Relaxed surfaces of GaLi3Bi2 (Ibam)

Miller indices refer to the conventional cell with roughly a = 6.6 Å, b = 13.2 Å, c = 6.7 Å. A slab's termination, or an adsorbate's site, needn't be the most stable one. Unless it was free, the lattice is the bulk crystal's, which may come from another functional.

A (010) slab (8 Bi, 4 Ga and 12 Li atoms), relaxed in r2SCAN+rVV10:
24
Lattice="6.6365 0 0 0 6.6581 0 0 0 27.5733" pbc="T T F"
Li 5.142 0.002 8.549
Li 1.478 3.331 8.549
Bi 5.149 3.328 8.713
Bi 1.471 6.657 8.713
Li 3.309 1.664 10.435
Li 3.31 4.993 10.435
Ga 6.629 1.664 10.478
Ga 6.627 4.993 10.478
Bi 4.985 0 12.065
Bi 1.635 3.329 12.065
Li 6.629 1.664 13.665
Li 6.627 4.993 13.665
Li 3.309 1.664 13.82
Li 3.311 4.993 13.82
Bi 4.953 3.328 15.419
Bi 1.667 6.657 15.419
Ga 3.309 1.664 17.006
Li 6.629 1.664 17.05
Ga 3.311 4.993 17.006
Li 6.628 4.993 17.05
Bi 4.789 0 18.772
Bi 1.831 3.329 18.772
Li 4.796 3.327 18.936
Li 1.824 6.656 18.936

A (141) slab (16 Bi, 8 Ga and 24 Li atoms), relaxed in r2SCAN+rVV10 with the first 24 atoms held:
48
Lattice="9.4007 0 0 4.6698 11.4733 0 0 0 23.9255" pbc="T T F"
Bi 3.569 2.015 9.945
Ga 3.506 4.814 9.942
Li 8.207 4.814 9.942
Li 8.191 10.539 9.925
Bi 8.159 1.925 10.008
Li 12.892 10.563 9.959
Bi 10.611 5.777 11.223
Ga 5.864 2.888 11.289
Li 10.564 2.888 11.289
Bi 5.802 5.687 11.286
Li 5.849 8.637 11.306
Li 10.549 8.613 11.272
Li 3.521 0.963 12.636
Ga 8.222 0.963 12.636
Li 3.506 6.687 12.619
Bi 12.954 9.637 12.64
Li 8.207 6.711 12.653
Bi 8.144 9.547 12.703
Bi 5.926 1.926 13.918
Bi 1.117 1.836 13.981
Li 5.864 4.762 13.967
Li 10.564 4.786 14.001
Ga 5.849 10.51 13.984
Li 10.549 10.51 13.984
Bi 8.16 5.793 7.175
Bi 3.352 5.469 7.284
Li 3.447 8.365 7.5
Ga 7.943 8.342 8.057
Li 10.518 3.796 8.247
Bi 10.402 9.46 8.423
Li 5.855 4.055 8.47
Ga 10.513 6.636 8.501
Li 5.66 6.851 8.644
Bi 5.78 9.827 8.562
Li 5.872 0.732 8.927
Li 1.159 0.021 11.181
Li 3.526 3.83 12.744
Li 8.214 3.119 14.999
Li 3.695 8.474 15.282
Bi 3.574 5.498 15.364
Ga 8.243 8.688 15.425
Bi 8.353 5.864 15.503
Li 12.901 11.269 15.455
Li 3.567 0.055 15.678
Ga 10.813 6.982 15.868
Li 5.908 6.96 16.426
Bi 6.003 9.856 16.642
Bi 10.596 9.531 16.75

A (121) slab (12 Bi, 6 Ga and 18 Li atoms), relaxed in r2SCAN+rVV10:
36
Lattice="8.0844 0 0 0.0178 9.4007 0 0 0 24.0449" pbc="T T F"
Li 3.32 1.204 7.399
Li 7.478 3.498 7.426
Li 7.546 8.197 7.398
Ga 3.513 6.054 7.75
Bi 4.664 3.634 8.042
Bi 0.843 5.8 8.006
Bi 4.849 8.312 8.006
Bi 0.687 1.217 8.312
Li 6.113 1.24 9.239
Ga 2.051 3.528 9.179
Li 6.115 5.97 9.156
Li 2.126 8.255 9.19
Li 4.71 3.542 10.982
Li 0.701 5.865 11.004
Li 4.783 8.244 10.96
Ga 0.673 1.159 11.107
Bi 6.114 1.153 12.026
Bi 2.032 3.468 11.955
Bi 1.988 8.248 12.019
Bi 6.07 5.932 12.089
Ga 7.429 8.242 12.938
Li 7.402 3.536 13.041
Li 3.319 1.156 13.085
Li 3.392 5.859 13.063
Li 1.989 8.161 14.806
Li 5.976 1.146 14.854
Li 1.987 3.43 14.889
Ga 6.051 5.872 14.866
Bi 7.415 8.183 15.733
Bi 3.253 1.089 16.038
Bi 7.259 3.601 16.039
Bi 3.438 5.767 16.003
Ga 4.59 3.346 16.294
Li 0.557 1.204 16.647
Li 0.624 5.903 16.619
Li 4.782 8.197 16.646
